Crystal record: Ti5Pt3 (Im-3m)

Ti5Pt3 was built from Ti5Rh3 (Im-3m; itself a constructed crystal) by replacing Rh by Pt.

How was it computed?
Our DFT code relaxed the cell in r2SCAN, with our DFT code's soft PAW datasets, plane waves to 500 eV, Gaussian smearing of 0.1 eV. That geometry also served for the hybrid HSE06 (our DFT code). A copy was also relaxed with PBEsol (our DFT code).

Computing times, on virtual CPUs of a shared AMD EPYC server
Method | k-points | One run
r2SCAN (our DFT code) | 8×8×8 | 37 s on 1 CPU
r2SCAN (VASP) | 8×8×8 | not given
PBEsol (our DFT code) | 8×8×8 | 21 s on 1 CPU
TM (VASP) | 8×8×8 | not given
HSE06 (our DFT code) | 7×7×7 | 70 s on 8 CPUs
HSE12 (our DFT code) | 7×7×7 | 57 s on 8 CPUs
One run is the wall time to compute the 8-atom cell from scratch, at fixed geometry with those k-points, plus any analysis of its bands, orbitals and charges, which differs between methods.

HSE06 tends to make a metal's bands too wide and its moments too large, so a GGA is often nearer to measurement. The density of states is a broadened average over interpolated bands, and can be 20% or more from the value at the Fermi level itself.

Where are the atoms?
data_Ti5Pt3
_symmetry_space_group_name_H-M 'Im-3m'
_symmetry_Int_Tables_number 229
_cell_length_a 6.299
_cell_length_b 6.299
_cell_length_c 6.299
_cell_angle_alpha 90
_cell_angle_beta 90
_cell_angle_gamma 90
loop_
_atom_site_label
_atom_site_fract_x
_atom_site_fract_y
_atom_site_fract_z
Ti1 0 0 0
Ti2 0.25 0.25 0.25
Pt1 0 0 0.5

What does the calculation predict?
Property | Method and value
Formation energy (eV/atom) | r2SCAN gives −0.766, PBEsol gives −0.735
Volume per atom (Å³) | r2SCAN gives 15.62, PBEsol gives 15.29
Bulk modulus (GPa) | PBEsol gives 188
Density of states at E_F (states/eV per atom) | r2SCAN gives 0.89, HSE06 gives 0.65, PBEsol gives 0.92
Shear modulus (GPa) | PBEsol gives 50
Debye temperature from elasticity (K) | PBEsol gives 286

It has no band gap in r2SCAN, and the states at the Fermi level are mainly Ti d. It has none in HSE06 or HSE12 either.

What is known of its stability?
At 0 K, PBEsol finds an imaginary vibration in a supercell of 64 atoms, which may only come from too few k-points.